Relaxed structures from a DFT study of these cases:
- a 2-atom Pd cluster on Cu(111)
- a single Pd adatom on Cu(111)
- a 3-atom Pd cluster on Cu(111)
- a 4-atom Pd cluster on Cu(111)
- a 5-atom Pd cluster on Cu(111)
- a 6-atom Pd cluster on Cu(111)

They can include metastable forms and reference structures, such as a clean host or a free molecule. Learned potentials proposed many of the starting structures, and made any amorphous part.

A slab (Cu64Pd), relaxed in r2SCAN+rVV10 with the first 32 atoms held:
65
Lattice="10.0709 0 0 5.0354 8.7217 0 0 0 24.7" pbc="T T F"
Cu 1.259 0.727 2
Cu 3.777 0.727 2
Cu 6.294 0.727 2
Cu 8.812 0.727 2
Cu 2.518 2.907 2
Cu 5.035 2.907 2
Cu 7.553 2.907 2
Cu 10.071 2.907 2
Cu 3.777 5.088 2
Cu 6.294 5.088 2
Cu 8.812 5.088 2
Cu 11.33 5.088 2
Cu 5.035 7.268 2
Cu 7.553 7.268 2
Cu 10.071 7.268 2
Cu 12.589 7.268 2
Cu 2.518 1.454 4.056
Cu 5.035 1.454 4.056
Cu 7.553 1.454 4.056
Cu 10.071 1.454 4.056
Cu 3.777 3.634 4.056
Cu 6.294 3.634 4.056
Cu 8.812 3.634 4.056
Cu 11.33 3.634 4.056
Cu 5.035 5.814 4.056
Cu 7.553 5.814 4.056
Cu 10.071 5.814 4.056
Cu 12.589 5.814 4.056
Cu 6.294 7.995 4.056
Cu 8.812 7.995 4.056
Cu 11.33 7.995 4.056
Cu 13.848 7.995 4.056
Cu 0.015 0.005 6.082
Cu 2.53 0.008 6.087
Cu 5.044 0.004 6.083
Cu 7.565 0.006 6.08
Cu 1.266 2.189 6.101
Cu 3.794 2.19 6.101
Cu 6.306 2.187 6.08
Cu 8.824 2.187 6.08
Cu 2.53 4.367 6.09
Cu 5.048 4.361 6.101
Cu 7.565 4.37 6.082
Cu 10.083 4.361 6.101
Cu 6.305 6.547 6.087
Cu 8.825 6.547 6.086
Cu 3.784 6.551 6.101
Cu 11.347 6.551 6.101
Cu 1.283 0.73 8.123
Cu 3.776 0.73 8.123
Cu 6.259 0.706 8.099
Cu 8.871 0.705 8.098
Cu 2.529 2.915 8.129
Cu 7.565 2.969 8.098
Cu 3.787 5.093 8.129
Cu 6.303 5.106 8.123
Cu 8.827 5.106 8.123
Cu 11.343 5.093 8.129
Cu 5.056 7.265 8.123
Cu 7.565 7.274 8.121
Cu 10.074 7.265 8.123
Cu 5.062 2.905 8.159
Cu 10.068 2.905 8.159
Cu 12.6 7.291 8.159
Pd 7.566 1.461 10.008

A slab (Cu64Pd), relaxed in r2SCAN+rVV10 with the first 32 atoms held:
65
Lattice="10.0709 0 0 5.0354 8.7217 0 0 0 24.7" pbc="T T F"
Cu 1.259 0.727 2
Cu 3.777 0.727 2
Cu 6.294 0.727 2
Cu 8.812 0.727 2
Cu 2.518 2.907 2
Cu 5.035 2.907 2
Cu 7.553 2.907 2
Cu 10.071 2.907 2
Cu 3.777 5.088 2
Cu 6.294 5.088 2
Cu 8.812 5.088 2
Cu 11.33 5.088 2
Cu 5.035 7.268 2
Cu 7.553 7.268 2
Cu 10.071 7.268 2
Cu 12.589 7.268 2
Cu 2.518 1.454 4.056
Cu 5.035 1.454 4.056
Cu 7.553 1.454 4.056
Cu 10.071 1.454 4.056
Cu 3.777 3.634 4.056
Cu 6.294 3.634 4.056
Cu 8.812 3.634 4.056
Cu 11.33 3.634 4.056
Cu 5.035 5.814 4.056
Cu 7.553 5.814 4.056
Cu 10.071 5.814 4.056
Cu 12.589 5.814 4.056
Cu 6.294 7.995 4.056
Cu 8.812 7.995 4.056
Cu 11.33 7.995 4.056
Cu 13.848 7.995 4.056
Cu 2.52 0.003 6.09
Cu 5.039 0.004 6.093
Cu 7.558 0.003 6.09
Cu 1.268 2.185 6.102
Cu 3.779 2.184 6.089
Cu 6.299 2.183 6.089
Cu 8.81 2.185 6.103
Cu 2.52 4.361 6.087
Cu 5.04 4.364 6.082
Cu 7.559 4.36 6.086
Cu 10.074 4.361 6.09
Cu 3.781 6.545 6.087
Cu 6.297 6.546 6.086
Cu 8.813 6.542 6.093
Cu 11.335 6.542 6.093
Cu 5.039 8.717 6.104
Cu 1.263 0.728 8.129
Cu 3.776 0.721 8.123
Cu 6.303 0.721 8.123
Cu 8.817 0.728 8.129
Cu 5.04 2.869 8.11
Cu 10.075 2.908 8.128
Cu 3.738 5.113 8.104
Cu 6.346 5.115 8.101
Cu 8.827 5.09 8.124
Cu 11.323 5.09 8.123
Cu 7.562 7.279 8.125
Cu 10.075 7.271 8.127
Cu 12.588 7.278 8.124
Cu 2.531 2.915 8.157
Cu 7.548 2.915 8.158
Cu 5.04 7.256 8.161
Pd 5.049 4.384 10.022

A slab (Cu64Pd), relaxed in RPBE with the first 32 atoms held:
65
Lattice="10.3891 0 0 5.1946 8.9972 0 0 0 25.4805" pbc="T T F"
Cu 1.299 0.75 2.063
Cu 3.896 0.75 2.063
Cu 6.493 0.75 2.063
Cu 9.091 0.75 2.063
Cu 2.598 2.999 2.063
Cu 5.194 2.999 2.063
Cu 7.792 2.999 2.063
Cu 10.389 2.999 2.063
Cu 3.896 5.249 2.063
Cu 6.493 5.249 2.063
Cu 9.091 5.249 2.063
Cu 11.688 5.249 2.063
Cu 5.194 7.498 2.063
Cu 7.792 7.498 2.063
Cu 10.389 7.498 2.063
Cu 12.987 7.498 2.063
Cu 2.598 1.5 4.184
Cu 5.194 1.5 4.184
Cu 7.792 1.5 4.184
Cu 10.389 1.5 4.184
Cu 3.896 3.749 4.184
Cu 6.493 3.749 4.184
Cu 9.091 3.749 4.184
Cu 11.688 3.749 4.184
Cu 5.194 5.998 4.184
Cu 7.792 5.998 4.184
Cu 10.389 5.998 4.184
Cu 12.987 5.998 4.184
Cu 6.493 8.248 4.184
Cu 9.091 8.248 4.184
Cu 11.688 8.248 4.184
Cu 14.286 8.248 4.184
Cu 3.896 2.249 6.286
Cu 6.488 2.246 6.271
Cu 9.084 2.246 6.271
Cu 11.676 2.249 6.286
Cu 5.19 4.489 6.286
Cu 7.786 4.493 6.275
Cu 10.382 4.489 6.286
Cu 12.981 4.496 6.276
Cu 6.486 6.744 6.27
Cu 9.085 6.744 6.27
Cu 11.687 6.749 6.286
Cu 14.274 6.749 6.286
Cu 7.786 8.995 6.27
Cu 10.386 8.996 6.274
Cu 12.981 8.995 6.27
Cu 15.575 8.996 6.275
Cu 1.307 0.744 8.368
Cu 3.877 0.744 8.367
Cu 6.445 0.722 8.363
Cu 9.128 0.723 8.364
Cu 2.592 2.998 8.376
Cu 5.201 2.99 8.405
Cu 7.787 3.046 8.364
Cu 10.373 2.99 8.405
Cu 3.889 5.245 8.376
Cu 11.684 5.245 8.376
Cu 6.484 5.259 8.368
Cu 9.089 5.259 8.368
Cu 5.199 7.485 8.368
Cu 7.787 7.495 8.367
Cu 10.374 7.485 8.367
Cu 12.981 7.508 8.405
Pd 7.785 1.496 10.327

A slab (Cu64Pd), relaxed in PBEsol with the first 32 atoms held:
65
Lattice="10.08 0 0 5.04 8.7295 0 0 0 24.7222" pbc="T T F"
Cu 1.26 0.728 2.002
Cu 3.78 0.728 2.002
Cu 6.3 0.728 2.002
Cu 8.82 0.728 2.002
Cu 2.52 2.91 2.002
Cu 5.04 2.91 2.002
Cu 7.56 2.91 2.002
Cu 10.08 2.91 2.002
Cu 3.78 5.093 2.002
Cu 6.3 5.093 2.002
Cu 8.82 5.093 2.002
Cu 11.34 5.093 2.002
Cu 5.04 7.275 2.002
Cu 7.56 7.275 2.002
Cu 10.08 7.275 2.002
Cu 12.6 7.275 2.002
Cu 2.52 1.455 4.06
Cu 5.04 1.455 4.06
Cu 7.56 1.455 4.06
Cu 10.08 1.455 4.06
Cu 3.78 3.637 4.06
Cu 6.3 3.637 4.06
Cu 8.82 3.637 4.06
Cu 11.34 3.637 4.06
Cu 5.04 5.819 4.06
Cu 7.56 5.819 4.06
Cu 10.08 5.819 4.06
Cu 12.6 5.819 4.06
Cu 6.3 8.002 4.06
Cu 8.82 8.002 4.06
Cu 11.34 8.002 4.06
Cu 13.861 8.002 4.06
Cu 2.515 -0.001 6.09
Cu 3.781 2.183 6.105
Cu 6.295 2.18 6.087
Cu 8.816 2.18 6.087
Cu 11.33 2.183 6.105
Cu 5.036 4.356 6.106
Cu 7.555 4.365 6.088
Cu 10.075 4.356 6.105
Cu 12.595 4.362 6.094
Cu 6.294 6.544 6.09
Cu 8.817 6.544 6.09
Cu 11.341 6.548 6.105
Cu 13.85 6.548 6.105
Cu 5.038 8.726 6.088
Cu 10.073 8.726 6.088
Cu 12.596 8.727 6.087
Cu 1.269 0.722 8.126
Cu 3.763 0.722 8.126
Cu 6.247 0.697 8.107
Cu 8.864 0.698 8.106
Cu 2.516 2.91 8.132
Cu 7.556 2.963 8.106
Cu 3.774 5.089 8.132
Cu 6.292 5.103 8.126
Cu 8.82 5.103 8.126
Cu 11.338 5.089 8.132
Cu 5.045 7.263 8.126
Cu 7.556 7.272 8.123
Cu 10.067 7.263 8.126
Cu 5.051 2.899 8.164
Cu 10.061 2.899 8.164
Cu 12.596 7.289 8.164
Pd 7.556 1.453 10.007

A slab (Cu64Pd2), relaxed in r2SCAN+rVV10 with the first 32 atoms held:
66
Lattice="10.0709 0 0 5.0354 8.7217 0 0 0 24.7" pbc="T T F"
Cu 1.259 0.727 2
Cu 3.777 0.727 2
Cu 6.294 0.727 2
Cu 8.812 0.727 2
Cu 2.518 2.907 2
Cu 5.035 2.907 2
Cu 7.553 2.907 2
Cu 10.071 2.907 2
Cu 3.777 5.088 2
Cu 6.294 5.088 2
Cu 8.812 5.088 2
Cu 11.33 5.088 2
Cu 5.035 7.268 2
Cu 7.553 7.268 2
Cu 10.071 7.268 2
Cu 12.589 7.268 2
Cu 2.518 1.454 4.056
Cu 5.035 1.454 4.056
Cu 7.553 1.454 4.056
Cu 10.071 1.454 4.056
Cu 3.777 3.634 4.056
Cu 6.294 3.634 4.056
Cu 8.812 3.634 4.056
Cu 11.33 3.634 4.056
Cu 5.035 5.814 4.056
Cu 7.553 5.814 4.056
Cu 10.071 5.814 4.056
Cu 12.589 5.814 4.056
Cu 6.294 7.995 4.056
Cu 8.812 7.995 4.056
Cu 11.33 7.995 4.056
Cu 13.848 7.995 4.056
Cu 0.012 0.004 6.093
Cu 2.53 0.006 6.098
Cu 5.059 0.008 6.114
Cu 7.561 0.011 6.105
Cu 1.272 2.187 6.093
Cu 3.786 2.183 6.09
Cu 6.294 2.178 6.065
Cu 8.835 2.179 6.061
Cu 2.532 4.367 6.102
Cu 5.05 4.365 6.093
Cu 7.566 4.379 6.065
Cu 10.075 4.366 6.105
Cu 3.79 6.544 6.102
Cu 6.307 6.549 6.09
Cu 8.827 6.536 6.113
Cu 11.343 6.545 6.092
Cu 7.577 2.905 7.992
Cu 3.786 0.722 8.132
Cu 8.834 0.691 8.13
Cu 2.531 2.909 8.13
Cu 5.011 2.887 8.122
Cu 10.122 2.923 8.132
Cu 6.31 5.136 8.122
Cu 11.346 5.099 8.132
Cu 5.051 7.273 8.129
Cu 7.572 7.28 8.132
Cu 10.087 7.271 8.138
Cu 12.597 7.265 8.133
Cu 1.27 0.732 8.151
Cu 6.319 0.752 8.203
Cu 3.8 5.085 8.157
Cu 8.812 5.071 8.202
Pd 6.401 3.583 10.036
Pd 8.727 2.238 10.057

A slab (Cu64Pd2), relaxed in r2SCAN+rVV10 with the first 32 atoms held:
66
Lattice="10.0709 0 0 5.0354 8.7217 0 0 0 24.7" pbc="T T F"
Cu 1.259 0.727 2
Cu 3.777 0.727 2
Cu 6.294 0.727 2
Cu 8.812 0.727 2
Cu 2.518 2.907 2
Cu 5.035 2.907 2
Cu 7.553 2.907 2
Cu 10.071 2.907 2
Cu 3.777 5.088 2
Cu 6.294 5.088 2
Cu 8.812 5.088 2
Cu 11.33 5.088 2
Cu 5.035 7.268 2
Cu 7.553 7.268 2
Cu 10.071 7.268 2
Cu 12.589 7.268 2
Cu 2.518 1.454 4.056
Cu 5.035 1.454 4.056
Cu 7.553 1.454 4.056
Cu 10.071 1.454 4.056
Cu 3.777 3.634 4.056
Cu 6.294 3.634 4.056
Cu 8.812 3.634 4.056
Cu 11.33 3.634 4.056
Cu 5.035 5.814 4.056
Cu 7.553 5.814 4.056
Cu 10.071 5.814 4.056
Cu 12.589 5.814 4.056
Cu 6.294 7.995 4.056
Cu 8.812 7.995 4.056
Cu 11.33 7.995 4.056
Cu 13.848 7.995 4.056
Cu 0.01 0.008 6.096
Cu 2.529 0.005 6.097
Cu 5.056 0.004 6.11
Cu 7.565 0.012 6.107
Cu 1.275 2.187 6.088
Cu 3.789 2.183 6.093
Cu 6.292 2.177 6.064
Cu 8.835 2.179 6.06
Cu 2.531 4.367 6.102
Cu 5.048 4.363 6.092
Cu 7.566 4.377 6.066
Cu 10.074 4.37 6.103
Cu 3.79 6.544 6.102
Cu 8.825 6.531 6.118
Cu 11.344 6.546 6.092
Cu 6.306 6.553 6.085
Cu 7.569 2.891 7.991
Cu 3.788 0.722 8.131
Cu 8.833 0.704 8.149
Cu 2.539 2.91 8.129
Cu 5.022 2.891 8.136
Cu 10.134 2.926 8.113
Cu 6.308 5.148 8.104
Cu 11.347 5.1 8.133
Cu 5.05 7.281 8.129
Cu 7.573 7.281 8.133
Cu 10.084 7.263 8.139
Cu 12.6 7.267 8.133
Cu 1.273 0.735 8.15
Cu 6.312 0.741 8.187
Cu 3.802 5.088 8.157
Cu 8.805 5.055 8.226
Pd 6.437 3.644 10.032
Pd 8.763 2.311 10.055

A slab (Cu64Pd2), relaxed in RPBE with the first 32 atoms held:
66
Lattice="10.3891 0 0 5.1946 8.9972 0 0 0 25.4805" pbc="T T F"
Cu 1.299 0.75 2.063
Cu 3.896 0.75 2.063
Cu 6.493 0.75 2.063
Cu 9.091 0.75 2.063
Cu 2.598 2.999 2.063
Cu 5.194 2.999 2.063
Cu 7.792 2.999 2.063
Cu 10.389 2.999 2.063
Cu 3.896 5.249 2.063
Cu 6.493 5.249 2.063
Cu 9.091 5.249 2.063
Cu 11.688 5.249 2.063
Cu 5.194 7.498 2.063
Cu 7.792 7.498 2.063
Cu 10.389 7.498 2.063
Cu 12.987 7.498 2.063
Cu 2.598 1.5 4.184
Cu 5.194 1.5 4.184
Cu 7.792 1.5 4.184
Cu 10.389 1.5 4.184
Cu 3.896 3.749 4.184
Cu 6.493 3.749 4.184
Cu 9.091 3.749 4.184
Cu 11.688 3.749 4.184
Cu 5.194 5.998 4.184
Cu 7.792 5.998 4.184
Cu 10.389 5.998 4.184
Cu 12.987 5.998 4.184
Cu 6.493 8.248 4.184
Cu 9.091 8.248 4.184
Cu 11.688 8.248 4.184
Cu 14.286 8.248 4.184
Cu 5.203 0.001 6.298
Cu 7.787 0.006 6.295
Cu 3.895 2.246 6.279
Cu 6.481 2.241 6.256
Cu 9.096 2.241 6.251
Cu 11.682 2.248 6.281
Cu 2.597 4.496 6.285
Cu 5.195 4.493 6.282
Cu 7.789 4.506 6.256
Cu 10.377 4.492 6.295
Cu 3.894 6.742 6.285
Cu 6.491 6.742 6.279
Cu 9.09 6.732 6.298
Cu 11.685 6.744 6.276
Cu 7.787 8.995 6.281
Cu 15.578 8.995 6.281
Cu 7.801 2.99 8.252
Cu 1.298 0.746 8.395
Cu 3.89 0.737 8.374
Cu 9.098 0.712 8.392
Cu 6.502 0.766 8.45
Cu 2.596 2.994 8.37
Cu 5.16 2.976 8.384
Cu 10.422 3.005 8.393
Cu 3.903 5.241 8.4
Cu 9.078 5.228 8.449
Cu 6.493 5.283 8.385
Cu 11.692 5.253 8.375
Cu 5.195 7.495 8.369
Cu 7.796 7.503 8.374
Cu 10.391 7.493 8.382
Cu 12.981 7.487 8.375
Pd 8.984 2.305 10.371
Pd 6.598 3.682 10.351

A slab (Cu64Pd2), relaxed in PBEsol with the first 32 atoms held:
66
Lattice="10.08 0 0 5.04 8.7295 0 0 0 24.7222" pbc="T T F"
Cu 1.26 0.728 2.002
Cu 3.78 0.728 2.002
Cu 6.3 0.728 2.002
Cu 8.82 0.728 2.002
Cu 2.52 2.91 2.002
Cu 5.04 2.91 2.002
Cu 7.56 2.91 2.002
Cu 10.08 2.91 2.002
Cu 3.78 5.093 2.002
Cu 6.3 5.093 2.002
Cu 8.82 5.093 2.002
Cu 11.34 5.093 2.002
Cu 5.04 7.275 2.002
Cu 7.56 7.275 2.002
Cu 10.08 7.275 2.002
Cu 12.6 7.275 2.002
Cu 2.52 1.455 4.06
Cu 5.04 1.455 4.06
Cu 7.56 1.455 4.06
Cu 10.08 1.455 4.06
Cu 3.78 3.637 4.06
Cu 6.3 3.637 4.06
Cu 8.82 3.637 4.06
Cu 11.34 3.637 4.06
Cu 5.04 5.819 4.06
Cu 7.56 5.819 4.06
Cu 10.08 5.819 4.06
Cu 12.6 5.819 4.06
Cu 6.3 8.002 4.06
Cu 8.82 8.002 4.06
Cu 11.34 8.002 4.06
Cu 13.861 8.002 4.06
Cu 5.048 0 6.119
Cu 7.553 0.005 6.111
Cu 3.776 2.178 6.095
Cu 6.285 2.172 6.07
Cu 8.83 2.172 6.065
Cu 11.338 2.181 6.098
Cu 2.52 4.363 6.105
Cu 5.04 4.361 6.099
Cu 7.558 4.377 6.07
Cu 10.069 4.362 6.112
Cu 3.778 6.542 6.105
Cu 6.298 6.547 6.094
Cu 8.821 6.533 6.119
Cu 11.339 6.544 6.096
Cu 7.557 8.727 6.101
Cu 15.117 8.726 6.098
Cu 7.571 2.901 7.99
Cu 3.775 0.715 8.134
Cu 8.829 0.685 8.14
Cu 2.519 2.904 8.131
Cu 5.001 2.883 8.13
Cu 10.118 2.918 8.14
Cu 6.301 5.134 8.131
Cu 11.343 5.096 8.134
Cu 5.041 7.272 8.131
Cu 7.565 7.279 8.134
Cu 10.082 7.27 8.14
Cu 12.595 7.264 8.134
Cu 1.258 0.725 8.153
Cu 6.312 0.748 8.211
Cu 3.789 5.083 8.159
Cu 8.805 5.066 8.21
Pd 6.403 3.573 10.034
Pd 8.71 2.241 10.055

A slab (Cu64Pd3), relaxed in r2SCAN+rVV10 with the first 32 atoms held:
67
Lattice="10.0709 0 0 5.0354 8.7217 0 0 0 24.7" pbc="T T F"
Cu 1.259 0.727 2
Cu 3.777 0.727 2
Cu 6.294 0.727 2
Cu 8.812 0.727 2
Cu 2.518 2.907 2
Cu 5.035 2.907 2
Cu 7.553 2.907 2
Cu 10.071 2.907 2
Cu 3.777 5.088 2
Cu 6.294 5.088 2
Cu 8.812 5.088 2
Cu 11.33 5.088 2
Cu 5.035 7.268 2
Cu 7.553 7.268 2
Cu 10.071 7.268 2
Cu 12.589 7.268 2
Cu 2.518 1.454 4.056
Cu 5.035 1.454 4.056
Cu 7.553 1.454 4.056
Cu 10.071 1.454 4.056
Cu 3.777 3.634 4.056
Cu 6.294 3.634 4.056
Cu 8.812 3.634 4.056
Cu 11.33 3.634 4.056
Cu 5.035 5.814 4.056
Cu 7.553 5.814 4.056
Cu 10.071 5.814 4.056
Cu 12.589 5.814 4.056
Cu 6.294 7.995 4.056
Cu 8.812 7.995 4.056
Cu 11.33 7.995 4.056
Cu 13.848 7.995 4.056
Cu 0.01 0.009 6.114
Cu 2.524 0.003 6.107
Cu 5.045 0.01 6.077
Cu 7.567 0.003 6.107
Cu 1.265 2.183 6.085
Cu 3.79 2.183 6.077
Cu 6.299 2.183 6.077
Cu 8.824 2.183 6.086
Cu 2.527 4.369 6.086
Cu 5.045 4.37 6.107
Cu 7.562 4.369 6.086
Cu 10.08 4.366 6.08
Cu 3.782 6.544 6.114
Cu 6.308 6.545 6.114
Cu 8.818 6.544 6.085
Cu 11.342 6.544 6.086
Cu 3.791 0.734 8.131
Cu 6.298 0.735 8.131
Cu 2.577 2.882 8.084
Cu 5.044 2.906 8.131
Cu 7.512 2.883 8.083
Cu 10.081 2.868 8.111
Cu 8.783 5.114 8.111
Cu 11.376 5.114 8.112
Cu 5.044 7.273 8.145
Cu 10.08 7.331 8.084
Cu 1.277 0.732 8.167
Cu 8.812 0.732 8.167
Cu 3.789 5.084 8.166
Cu 6.299 5.084 8.166
Cu 7.568 7.28 8.167
Cu 12.592 7.281 8.166
Pd 8.719 3.578 10.096
Pd 11.441 3.581 10.096
Pd 10.078 5.936 10.096

A slab (Cu64Pd3), relaxed in r2SCAN+rVV10 with the first 32 atoms held:
67
Lattice="10.0709 0 0 5.0354 8.7217 0 0 0 24.7" pbc="T T F"
Cu 1.259 0.727 2
Cu 3.777 0.727 2
Cu 6.294 0.727 2
Cu 8.812 0.727 2
Cu 2.518 2.907 2
Cu 5.035 2.907 2
Cu 7.553 2.907 2
Cu 10.071 2.907 2
Cu 3.777 5.088 2
Cu 6.294 5.088 2
Cu 8.812 5.088 2
Cu 11.33 5.088 2
Cu 5.035 7.268 2
Cu 7.553 7.268 2
Cu 10.071 7.268 2
Cu 12.589 7.268 2
Cu 2.518 1.454 4.056
Cu 5.035 1.454 4.056
Cu 7.553 1.454 4.056
Cu 10.071 1.454 4.056
Cu 3.777 3.634 4.056
Cu 6.294 3.634 4.056
Cu 8.812 3.634 4.056
Cu 11.33 3.634 4.056
Cu 5.035 5.814 4.056
Cu 7.553 5.814 4.056
Cu 10.071 5.814 4.056
Cu 12.589 5.814 4.056
Cu 6.294 7.995 4.056
Cu 8.812 7.995 4.056
Cu 11.33 7.995 4.056
Cu 13.848 7.995 4.056
Cu 0.005 0 6.108
Cu 2.515 0.002 6.085
Cu 5.043 0.002 6.086
Cu 7.554 0 6.107
Cu 1.26 2.181 6.097
Cu 3.779 2.186 6.08
Cu 6.298 2.181 6.097
Cu 8.815 2.184 6.108
Cu 2.524 4.36 6.08
Cu 5.034 4.36 6.08
Cu 7.558 4.357 6.086
Cu 10.072 4.357 6.085
Cu 3.779 6.544 6.097
Cu 6.294 6.547 6.085
Cu 8.814 6.542 6.097
Cu 11.336 6.547 6.086
Cu 3.779 0.68 8.088
Cu 8.814 0.728 8.137
Cu 2.489 2.892 8.118
Cu 5.067 2.89 8.118
Cu 3.78 5.123 8.118
Cu 6.337 5.113 8.088
Cu 8.814 5.088 8.133
Cu 11.29 5.112 8.088
Cu 7.555 7.269 8.133
Cu 10.073 7.269 8.133
Cu 1.264 0.721 8.16
Cu 6.294 0.721 8.159
Cu 7.559 2.914 8.16
Cu 10.068 2.914 8.159
Cu 5.045 7.27 8.159
Cu 12.584 7.27 8.16
Pd 3.775 2.063 10.112
Pd 5.141 4.417 10.112
Pd 12.49 4.422 10.112

A slab (Cu64Pd3), relaxed in RPBE with the first 32 atoms held:
67
Lattice="10.3891 0 0 5.1946 8.9972 0 0 0 25.4805" pbc="T T F"
Cu 1.299 0.75 2.063
Cu 3.896 0.75 2.063
Cu 6.493 0.75 2.063
Cu 9.091 0.75 2.063
Cu 2.598 2.999 2.063
Cu 5.194 2.999 2.063
Cu 7.792 2.999 2.063
Cu 10.389 2.999 2.063
Cu 3.896 5.249 2.063
Cu 6.493 5.249 2.063
Cu 9.091 5.249 2.063
Cu 11.688 5.249 2.063
Cu 5.194 7.498 2.063
Cu 7.792 7.498 2.063
Cu 10.389 7.498 2.063
Cu 12.987 7.498 2.063
Cu 2.598 1.5 4.184
Cu 5.194 1.5 4.184
Cu 7.792 1.5 4.184
Cu 10.389 1.5 4.184
Cu 3.896 3.749 4.184
Cu 6.493 3.749 4.184
Cu 9.091 3.749 4.184
Cu 11.688 3.749 4.184
Cu 5.194 5.998 4.184
Cu 7.792 5.998 4.184
Cu 10.389 5.998 4.184
Cu 12.987 5.998 4.184
Cu 6.493 8.248 4.184
Cu 9.091 8.248 4.184
Cu 11.688 8.248 4.184
Cu 14.286 8.248 4.184
Cu 5.193 0 6.264
Cu 10.388 0.005 6.295
Cu 3.895 2.248 6.264
Cu 6.491 2.248 6.264
Cu 9.095 2.251 6.277
Cu 11.68 2.251 6.277
Cu 5.193 4.502 6.288
Cu 7.795 4.502 6.277
Cu 10.388 4.498 6.273
Cu 12.98 4.502 6.277
Cu 6.496 6.745 6.295
Cu 9.088 6.741 6.277
Cu 11.688 6.741 6.277
Cu 14.279 6.745 6.295
Cu 7.787 8.994 6.287
Cu 12.989 8.995 6.287
Cu 2.642 2.972 8.342
Cu 7.745 2.972 8.342
Cu 10.388 7.55 8.342
Cu 1.308 0.747 8.405
Cu 9.079 0.747 8.405
Cu 3.9 0.752 8.368
Cu 6.487 0.752 8.368
Cu 5.193 2.992 8.369
Cu 10.388 2.954 8.378
Cu 3.902 5.24 8.405
Cu 6.485 5.24 8.405
Cu 9.051 5.27 8.378
Cu 11.725 5.27 8.378
Cu 5.194 7.497 8.386
Cu 7.794 7.507 8.405
Cu 12.983 7.508 8.405
Pd 8.995 3.693 10.415
Pd 11.782 3.694 10.416
Pd 10.387 6.107 10.415

A slab (Cu64Pd3), relaxed in PBEsol with the first 32 atoms held:
67
Lattice="10.08 0 0 5.04 8.7295 0 0 0 24.7222" pbc="T T F"
Cu 1.26 0.728 2.002
Cu 3.78 0.728 2.002
Cu 6.3 0.728 2.002
Cu 8.82 0.728 2.002
Cu 2.52 2.91 2.002
Cu 5.04 2.91 2.002
Cu 7.56 2.91 2.002
Cu 10.08 2.91 2.002
Cu 3.78 5.093 2.002
Cu 6.3 5.093 2.002
Cu 8.82 5.093 2.002
Cu 11.34 5.093 2.002
Cu 5.04 7.275 2.002
Cu 7.56 7.275 2.002
Cu 10.08 7.275 2.002
Cu 12.6 7.275 2.002
Cu 2.52 1.455 4.06
Cu 5.04 1.455 4.06
Cu 7.56 1.455 4.06
Cu 10.08 1.455 4.06
Cu 3.78 3.637 4.06
Cu 6.3 3.637 4.06
Cu 8.82 3.637 4.06
Cu 11.34 3.637 4.06
Cu 5.04 5.819 4.06
Cu 7.56 5.819 4.06
Cu 10.08 5.819 4.06
Cu 12.6 5.819 4.06
Cu 6.3 8.002 4.06
Cu 8.82 8.002 4.06
Cu 11.34 8.002 4.06
Cu 13.861 8.002 4.06
Cu 5.042 0.006 6.081
Cu 10.082 0.006 6.118
Cu 1.26 2.182 6.091
Cu 3.786 2.181 6.082
Cu 6.298 2.181 6.082
Cu 8.825 2.182 6.091
Cu 2.522 4.369 6.091
Cu 5.042 4.371 6.111
Cu 7.562 4.369 6.091
Cu 10.082 4.366 6.085
Cu 6.306 6.546 6.118
Cu 8.819 6.547 6.091
Cu 11.345 6.547 6.091
Cu 13.858 6.546 6.118
Cu 7.558 8.728 6.111
Cu 12.606 8.728 6.111
Cu 3.787 0.731 8.133
Cu 6.297 0.732 8.133
Cu 2.572 2.882 8.093
Cu 5.042 2.905 8.133
Cu 7.512 2.882 8.093
Cu 10.083 2.866 8.114
Cu 8.783 5.115 8.114
Cu 11.381 5.116 8.114
Cu 5.042 7.276 8.147
Cu 10.082 7.334 8.093
Cu 1.272 0.729 8.17
Cu 8.812 0.729 8.17
Cu 3.787 5.085 8.17
Cu 6.297 5.085 8.17
Cu 7.567 7.284 8.17
Cu 12.597 7.284 8.17
Pd 8.736 3.587 10.094
Pd 11.43 3.589 10.094
Pd 10.081 5.921 10.094

A slab (Cu64Pd4), relaxed in r2SCAN+rVV10 with the first 32 atoms held:
68
Lattice="10.0709 0 0 5.0354 8.7217 0 0 0 24.7" pbc="T T F"
Cu 1.259 0.727 2
Cu 3.777 0.727 2
Cu 6.294 0.727 2
Cu 8.812 0.727 2
Cu 2.518 2.907 2
Cu 5.035 2.907 2
Cu 7.553 2.907 2
Cu 10.071 2.907 2
Cu 3.777 5.088 2
Cu 6.294 5.088 2
Cu 8.812 5.088 2
Cu 11.33 5.088 2
Cu 5.035 7.268 2
Cu 7.553 7.268 2
Cu 10.071 7.268 2
Cu 12.589 7.268 2
Cu 2.518 1.454 4.056
Cu 5.035 1.454 4.056
Cu 7.553 1.454 4.056
Cu 10.071 1.454 4.056
Cu 3.777 3.634 4.056
Cu 6.294 3.634 4.056
Cu 8.812 3.634 4.056
Cu 11.33 3.634 4.056
Cu 5.035 5.814 4.056
Cu 7.553 5.814 4.056
Cu 10.071 5.814 4.056
Cu 12.589 5.814 4.056
Cu 6.294 7.995 4.056
Cu 8.812 7.995 4.056
Cu 11.33 7.995 4.056
Cu 13.848 7.995 4.056
Cu 0.007 0.004 6.075
Cu 2.521 0.002 6.083
Cu 7.555 0.002 6.086
Cu 3.784 2.184 6.082
Cu 6.295 2.187 6.085
Cu 8.818 2.19 6.087
Cu 11.33 2.184 6.097
Cu 2.525 4.364 6.101
Cu 5.042 4.363 6.082
Cu 7.566 4.365 6.089
Cu 10.083 4.364 6.129
Cu 6.301 6.549 6.082
Cu 8.825 6.542 6.11
Cu 11.34 6.541 6.129
Cu 13.851 6.55 6.097
Cu 10.08 8.72 6.089
Cu 1.257 0.714 8.128
Cu 3.738 0.691 8.095
Cu 6.293 0.69 8.11
Cu 8.861 0.705 8.09
Cu 2.477 2.871 8.12
Cu 5.014 2.926 8.118
Cu 7.589 2.938 8.11
Cu 3.794 5.151 8.122
Cu 6.312 5.15 8.096
Cu 5.052 7.286 8.128
Cu 7.56 7.271 8.138
Cu 10.067 2.897 8.179
Cu 8.824 5.097 8.175
Cu 11.36 5.077 8.2
Cu 10.075 7.264 8.175
Cu 12.602 7.286 8.179
Pd 4.926 1.373 10.135
Pd 7.632 1.417 10.091
Pd 3.594 3.744 10.126
Pd 6.312 3.78 10.135
